Relaxed structures: I-42m Zr3GeO8(001) on R-3m GeSb2Te4(0001)

3 cells of Zr3GeO8(001) on 5 of GeSb2Te4(0001), with [1-10] along [10-10]; the film is strained by +4.2% and +0.2% in the plane and −1.1% along its normal. The learned potential PET-MAD placed the film on the substrate, for up to three pairs of terminations. DFT then relaxed up to 6 Å on each side of the interface, with the rest of the substrate held and the rest of the film rigid, and the same atoms of each slab alone.

The strained slab of I-42m Zr3GeO8(001) alone (12 Ge, 96 O and 36 Zr atoms), relaxed in r2SCAN+rVV10:
144
Lattice="0 7.3783 0 -10.6496 -3.6891 0 0 0 33.6" pbc="T T F"
O -8.127 -0.592 6.868
O -4.832 -0.577 6.877
O -8.383 3.113 6.877
O -4.578 3.098 6.868
O -1.283 3.113 6.877
O -1.028 6.786 6.868
Ge -6.481 -0.574 7.569
Ge -10.031 3.115 7.569
Ge -2.931 3.115 7.569
Zr -10.025 -0.588 7.794
Zr -2.925 -0.588 7.794
Zr -6.475 3.101 7.794
O -10.053 -2.668 8.47
O -6.475 -2.165 8.488
O -6.503 1.021 8.47
O -10.025 1.524 8.488
O -2.925 1.524 8.488
O -2.953 4.71 8.47
O -8.65 -0.563 9.444
O -7.812 3.139 9.45
O -5.1 3.126 9.444
O -0.712 3.139 9.45
O -1.551 6.816 9.444
O -4.262 -0.55 9.45
Zr -8.135 -2.401 10.279
Zr -8.218 1.26 10.253
Zr -4.585 1.288 10.279
Zr -1.118 1.26 10.253
Zr -4.668 4.949 10.252
Zr -1.036 4.977 10.279
O -9.963 -2.608 11.2
O -6.396 -1.768 11.167
O -6.413 1.081 11.2
O -9.947 1.922 11.167
O -2.846 1.922 11.167
O -2.863 4.771 11.2
O -8.444 -0.25 11.995
O -1.344 -0.25 11.995
O -4.359 -0.214 12.008
O -4.894 3.438 11.995
O -7.909 3.475 12.008
O -0.81 3.475 12.008
Ge -9.948 -0.288 12.931
Zr -6.398 -0.289 12.878
Ge -2.849 -0.288 12.931
Zr -9.947 3.401 12.878
Ge -6.399 3.401 12.931
Zr -2.848 3.401 12.878
O -9.961 -1.854 13.822
O -9.944 1.276 13.824
O -2.844 1.276 13.824
O -6.411 1.835 13.822
O -6.394 4.965 13.824
O -2.861 5.524 13.822
O -7.785 -0.295 14.544
O -5.018 -0.282 14.543
O -8.568 3.407 14.543
O -4.235 3.394 14.544
O -1.468 3.407 14.543
O -0.685 7.083 14.544
Zr -8.173 1.558 15.446
Zr -1.074 1.558 15.446
Zr -4.623 5.247 15.446
Zr -8.173 -2.133 15.459
Zr -4.623 1.557 15.459
Zr -1.073 5.246 15.459
O -9.955 -1.716 16.416
O -9.943 1.142 16.417
O -2.843 1.142 16.417
O -6.405 1.973 16.416
O -6.393 4.831 16.417
O -2.855 5.662 16.416
O -7.895 -0.298 17.134
O -4.903 -0.276 17.133
O -8.453 3.413 17.133
O -4.345 3.391 17.134
O -1.353 3.413 17.133
O -0.795 7.08 17.134
Zr -9.947 -0.289 18.046
Zr -2.848 -0.289 18.046
Zr -6.398 3.401 18.046
Ge -6.399 -0.288 18.098
Ge -9.948 3.401 18.098
Ge -2.849 3.401 18.098
O -9.944 -2.413 18.991
O -6.411 -1.854 18.99
O -6.394 1.276 18.991
O -9.961 1.835 18.99
O -2.861 1.835 18.99
O -2.844 4.965 18.991
O -8.568 -0.282 19.71
O -4.235 -0.295 19.711
O -1.468 -0.282 19.71
O -7.785 3.394 19.711
O -5.018 3.407 19.71
O -0.685 3.394 19.711
Zr -8.173 -2.131 20.613
Zr -8.173 1.557 20.626
Zr -4.623 1.558 20.613
Zr -1.073 1.557 20.626
Zr -4.623 5.246 20.626
Zr -1.074 5.247 20.613
O -9.943 -2.547 21.584
O -6.405 -1.716 21.583
O -6.393 1.142 21.584
O -9.955 1.973 21.583
O -2.855 1.973 21.583
O -2.843 4.831 21.584
O -8.43 -0.28 22.316
O -4.365 -0.295 22.317
O -1.33 -0.28 22.316
O -7.915 3.394 22.317
O -4.88 3.409 22.316
O -0.816 3.394 22.317
Zr -6.397 -0.29 23.238
Zr -9.947 3.399 23.238
Zr -2.847 3.399 23.238
Ge -9.947 -0.288 23.25
Ge -2.848 -0.288 23.25
Ge -6.398 3.401 23.25
O -9.947 -1.86 24.107
O -9.954 1.285 24.109
O -2.854 1.285 24.109
O -6.397 1.829 24.107
O -6.404 4.974 24.109
O -2.847 5.518 24.107
O -7.815 -0.286 24.952
O -4.987 -0.288 24.95
O -8.537 3.401 24.95
O -4.265 3.403 24.952
O -1.437 3.401 24.95
O -0.715 7.092 24.952
Zr -8.176 -2.131 25.779
Zr -8.176 1.557 25.781
Zr -4.626 1.558 25.779
Zr -1.076 1.557 25.781
Zr -4.626 5.246 25.781
Zr -1.076 5.247 25.779
O -9.951 -2.015 26.739
O -9.951 1.44 26.738
O -2.852 1.44 26.738
O -6.401 1.674 26.739
O -6.402 5.129 26.738
O -2.852 5.364 26.739

The interface (22 Ge, 96 O, 20 Sb, 40 Te and 36 Zr atoms), relaxed in r2SCAN+rVV10:
214
Lattice="0 7.3783 0 -10.6496 -3.6891 0 0 0 60.48" pbc="T T F"
Te -10.648 -1.229 6.839
Te -6.388 -1.229 6.839
Te -8.518 2.46 6.839
Te -4.258 2.46 6.839
Te -2.128 6.149 6.839
Sb -8.514 -2.457 8.538
Sb -10.644 1.232 8.538
Sb -6.384 1.232 8.538
Sb -2.124 1.232 8.538
Sb -4.254 4.921 8.538
Te -10.648 -3.687 10.548
Te -8.518 0.002 10.548
Te -4.259 0.002 10.548
Te -6.389 3.692 10.548
Te -2.129 3.692 10.548
Ge -6.39 -1.23 12.205
Ge -8.52 2.459 12.205
Ge -4.26 2.459 12.205
Ge 0 2.459 12.205
Ge -2.13 6.149 12.205
Te -8.52 -2.459 13.894
Te -6.39 1.23 13.894
Te -2.13 1.23 13.894
Te -4.26 4.919 13.894
Te 0 4.919 13.894
Sb -8.52 0 15.902
Sb -4.26 0 15.902
Sb 0 0 15.902
Sb -6.39 3.689 15.902
Sb -2.13 3.689 15.902
Te -6.39 -1.23 17.602
Te -8.52 2.459 17.602
Te -4.26 2.459 17.602
Te 0 2.459 17.602
Te -2.13 6.149 17.602
Te -8.52 -2.459 20.558
Te -6.39 1.23 20.558
Te -2.13 1.23 20.558
Te -4.26 4.919 20.558
Te 0 4.919 20.558
Sb -8.52 0 22.258
Sb -4.26 0 22.258
Sb 0 0 22.258
Sb -6.39 3.689 22.258
Sb -2.13 3.689 22.258
Te -6.39 -1.23 24.266
Te -8.52 2.459 24.266
Te -4.26 2.459 24.266
Te 0 2.459 24.266
Te -2.13 6.149 24.266
Ge -8.52 -2.459 25.955
Ge -6.39 1.23 25.955
Ge -2.13 1.23 25.955
Ge -4.26 4.919 25.955
Ge 0 4.919 25.955
Te -8.522 0.008 27.639
Te -4.269 0.019 27.593
Te -0.008 0.007 27.647
Te -6.399 3.672 27.626
Te -2.129 3.676 27.628
Sb -10.632 -1.173 29.62
Sb -8.545 2.521 29.621
Sb -4.262 2.514 29.647
Sb -6.393 -1.19 29.654
Sb -2.141 6.196 29.651
Te -8.478 -2.411 31.328
Te -6.407 1.22 31.289
Te -2.112 1.229 31.293
Te -0.071 4.976 31.316
Te -4.279 4.937 31.37
O -9.511 -0.117 33.841
O -6.06 2.895 33.815
O -2.74 2.879 33.815
O -9.919 3.582 33.834
O -6.44 -0.86 33.85
O -2.343 6.511 33.85
Zr -9.614 -1.93 34.7
Zr -6.272 0.981 34.672
Zr -2.514 0.972 34.673
Zr -9.827 1.762 34.691
Zr -6.144 4.666 34.714
Zr -2.65 4.655 34.71
O -4.395 0.8 35.436
O -7.99 1.744 35.545
O -0.803 1.743 35.55
O -7.948 4.61 35.612
O -0.842 4.607 35.602
O -4.394 5.31 35.573
O -5.908 3.197 36.445
O -2.883 3.202 36.447
O -9.435 -0.642 36.479
O -6.439 -0.383 36.456
O -2.353 -0.383 36.458
O -10.008 3.048 36.472
Zr -4.396 -0.537 37.26
Zr -7.95 3.156 37.281
Zr -0.841 3.157 37.281
Ge -7.932 -0.524 37.408
Ge -4.396 3.179 37.375
Ge -0.858 6.855 37.407
O -7.895 -2.111 38.237
O -7.981 1.067 38.228
O -0.808 1.067 38.228
O -4.397 1.576 38.178
O -4.396 4.763 38.227
O -0.898 5.267 38.233
O -10.103 -0.513 38.967
O -5.786 -0.521 38.957
O -3.004 -0.519 38.957
O -9.34 3.172 38.964
O -6.548 3.154 38.963
O -2.244 3.152 38.964
Zr -9.719 -2.368 39.865
Zr -9.718 1.32 39.877
Zr -6.169 1.321 39.865
Zr -2.619 1.32 39.877
Zr -6.168 5.009 39.877
Zr -2.619 5.011 39.865
O -7.951 -1.952 40.834
O -7.938 0.906 40.836
O -0.839 0.906 40.836
O -4.401 1.737 40.834
O -4.389 4.595 40.836
O -0.851 5.426 40.834
O -9.998 -0.512 41.552
O -5.891 -0.534 41.552
O -2.899 -0.512 41.552
O -9.441 3.155 41.552
O -6.448 3.177 41.552
O -2.341 3.155 41.552
Zr -7.943 -0.525 42.464
Ge -4.394 -0.525 42.517
Ge -7.944 3.165 42.517
Zr -4.393 3.164 42.464
Ge -0.845 3.164 42.517
Zr -0.844 6.854 42.464
O -7.939 -2.649 43.41
O -4.389 1.04 43.41
O -7.957 1.599 43.409
O -0.857 1.599 43.409
O -0.84 4.729 43.41
O -4.407 5.288 43.409
O -9.331 -0.532 44.13
O -6.564 -0.519 44.129
O -2.231 -0.532 44.13
O -10.113 3.17 44.129
O -5.781 3.158 44.13
O -3.014 3.17 44.129
Zr -9.718 -2.369 45.045
Zr -9.719 1.321 45.032
Zr -6.168 1.32 45.045
Zr -2.619 1.321 45.032
Zr -6.169 5.011 45.032
Zr -2.619 5.009 45.045
O -4.389 0.906 46.003
O -7.951 1.737 46.002
O -0.851 1.737 46.002
O -7.938 4.595 46.003
O -0.839 4.595 46.003
O -4.401 5.426 46.002
O -9.441 -0.534 46.72
O -6.448 -0.512 46.719
O -2.341 -0.534 46.72
O -9.998 3.177 46.719
O -5.891 3.155 46.72
O -2.899 3.177 46.719
Zr -4.393 -0.525 47.632
Zr -7.943 3.164 47.632
Zr -0.844 3.164 47.632
Ge -7.944 -0.525 47.684
Ge -4.394 3.164 47.684
Ge -0.845 6.854 47.684
O -7.957 -2.09 48.576
O -7.939 1.04 48.577
O -0.84 1.04 48.577
O -4.407 1.599 48.576
O -4.389 4.729 48.577
O -0.857 5.288 48.576
O -10.123 -0.521 49.334
O -5.771 -0.527 49.332
O -3.023 -0.521 49.334
O -9.321 3.162 49.332
O -6.573 3.168 49.334
O -2.221 3.162 49.332
Zr -9.719 -2.369 50.22
Zr -9.719 1.32 50.223
Zr -6.17 1.32 50.22
Zr -2.619 1.32 50.223
Zr -6.169 5.009 50.223
Zr -2.62 5.009 50.22
O -7.945 -1.918 51.11
O -7.945 0.876 51.113
O -0.846 0.876 51.113
O -4.395 1.772 51.11
O -4.395 4.565 51.113
O -0.845 5.461 51.11
O -5.928 -0.519 52.048
O -9.478 3.17 52.048
O -2.378 3.17 52.048
O -9.958 -0.519 52.051
O -2.858 -0.519 52.051
O -6.408 3.17 52.051
Zr -7.944 -0.522 52.755
Zr -4.394 3.167 52.755
Zr -0.844 6.856 52.755
Ge -4.395 -0.521 53.02
Ge -7.944 3.168 53.02
Ge -0.845 3.168 53.02
O -7.945 -2.52 53.663
O -4.395 1.169 53.663
O -7.944 1.48 53.663
O -0.844 1.479 53.663
O -0.845 4.858 53.663
O -4.394 5.169 53.663

The strained slab of I-42m Zr3GeO8(001) alone (12 Ge, 96 O and 36 Zr atoms), relaxed in r2SCAN+rVV10:
144
Lattice="0 7.3783 0 -10.6496 -3.6891 0 0 0 33.6" pbc="T T F"
O -6.318 -1.016 6.898
O -9.415 -0.17 6.924
O -2.547 -0.183 6.867
O -6.035 2.674 6.897
O -9.802 3.509 6.867
O -2.933 3.515 6.924
Zr -9.608 -1.998 7.762
Zr -6.284 0.817 7.761
Zr -9.732 1.72 7.764
Zr -2.74 1.687 7.762
Zr -6.067 4.506 7.761
Zr -2.617 5.405 7.764
O -0.849 1.865 8.513
O -4.46 0.892 8.634
O -7.89 4.582 8.636
O -0.85 4.753 8.585
O -7.95 1.706 8.697
O -4.399 5.394 8.696
O -2.364 -0.546 9.51
O -9.985 3.142 9.511
O -9.46 -0.674 9.552
O -6.468 -0.419 9.558
O -2.888 3.015 9.551
O -5.881 3.27 9.558
Zr -0.849 3.176 10.334
Zr -4.408 -0.525 10.357
Zr -7.94 3.164 10.357
Ge -0.85 6.84 10.44
Ge -7.964 -0.531 10.497
Ge -4.385 3.158 10.496
O -7.916 -2.121 11.315
O -7.999 1.055 11.323
O -0.848 1.061 11.252
O -4.435 1.567 11.313
O -4.349 4.744 11.322
O -0.852 5.251 11.283
O -10.112 -0.531 12.041
O -5.791 -0.541 12.045
O -2.996 -0.519 12.038
O -9.35 3.167 12.038
O -6.555 3.151 12.045
O -2.234 3.155 12.041
Zr -9.72 -2.376 12.944
Zr -6.17 1.314 12.944
Zr -2.62 5.003 12.944
Zr -9.719 1.313 12.956
Zr -2.619 1.312 12.956
Zr -6.169 5.002 12.956
O -7.951 -1.96 13.913
O -7.939 0.898 13.914
O -0.839 0.898 13.914
O -4.402 1.729 13.913
O -4.389 4.587 13.914
O -0.852 5.418 13.913
O -9.999 -0.52 14.63
O -5.892 -0.542 14.631
O -2.899 -0.52 14.63
O -9.441 3.147 14.631
O -2.342 3.147 14.631
O -6.449 3.169 14.63
Zr -7.944 -0.533 15.543
Zr -4.394 3.157 15.543
Zr -0.844 6.846 15.543
Ge -4.395 -0.533 15.595
Ge -7.945 3.157 15.595
Ge -0.845 3.157 15.595
O -7.94 -2.657 16.488
O -4.39 1.032 16.488
O -7.957 1.591 16.487
O -0.858 1.591 16.487
O -0.84 4.721 16.488
O -4.407 5.28 16.487
O -9.331 -0.539 17.209
O -6.564 -0.527 17.207
O -2.232 -0.539 17.209
O -5.782 3.15 17.209
O -10.114 3.163 17.207
O -3.014 3.163 17.207
Zr -9.719 -2.377 18.123
Zr -9.72 1.314 18.111
Zr -6.169 1.312 18.123
Zr -2.62 1.314 18.111
Zr -6.17 5.003 18.111
Zr -2.619 5.002 18.123
O -4.389 0.898 19.081
O -7.951 1.729 19.08
O -0.852 1.729 19.08
O -7.939 4.587 19.081
O -0.839 4.587 19.081
O -4.402 5.418 19.08
O -9.441 -0.542 19.798
O -6.449 -0.52 19.798
O -2.342 -0.542 19.798
O -5.892 3.147 19.798
O -9.999 3.169 19.798
O -2.899 3.169 19.798
Zr -4.394 -0.533 20.71
Zr -7.944 3.157 20.71
Zr -0.844 3.157 20.71
Ge -7.945 -0.533 20.762
Ge -4.395 3.157 20.762
Ge -0.845 6.846 20.762
O -7.957 -2.098 21.654
O -7.94 1.032 21.656
O -0.84 1.032 21.656
O -4.407 1.591 21.654
O -4.39 4.721 21.656
O -0.858 5.28 21.654
O -10.124 -0.529 22.412
O -5.772 -0.535 22.411
O -3.024 -0.529 22.412
O -9.321 3.154 22.411
O -6.574 3.16 22.412
O -2.222 3.154 22.411
Zr -9.72 -2.377 23.298
Zr -9.72 1.312 23.301
Zr -6.17 1.312 23.298
Zr -2.62 1.312 23.301
Zr -6.17 5.002 23.301
Zr -2.62 5.001 23.298
O -7.946 -1.925 24.188
O -7.946 0.868 24.192
O -0.846 0.868 24.192
O -4.396 1.764 24.188
O -4.396 4.557 24.192
O -0.846 5.453 24.188
O -9.958 -0.527 25.129
O -5.929 -0.527 25.127
O -2.859 -0.527 25.129
O -9.479 3.162 25.127
O -6.409 3.162 25.129
O -2.379 3.162 25.127
Zr -7.944 -0.53 25.834
Zr -4.394 3.159 25.834
Zr -0.845 6.848 25.834
Ge -4.395 -0.529 26.098
Ge -7.945 3.161 26.098
Ge -0.845 3.161 26.098
O -7.946 -2.528 26.742
O -4.396 1.161 26.742
O -7.944 1.472 26.741
O -0.845 1.472 26.741
O -0.846 4.851 26.742
O -4.394 5.161 26.741
